Relaxed surfaces of MgN2Mo2S2 (P-3m1)

Miller indices refer to the conventional cell with roughly a = 3.0 Å, c = 12.2 Å. A slab's termination, or an adsorbate's site, needn't be the most stable one. Unless it was free, the lattice is the bulk crystal's, which may come from another functional.

A (0001) slab (1 Mg, 2 Mo, 2 N and 2 S atoms), relaxed in r2SCAN:
7
Lattice="3.0218 0 0 -1.5109 2.6169 0 0 0 22.9733" pbc="T T F"
S 1.511 0.872 7.29
Mo 0 1.745 8.898
N 1.511 0.872 10.161
Mg 0 0 11.487
N 0 1.745 12.813
Mo 1.511 0.872 14.075
S 0 1.745 15.683
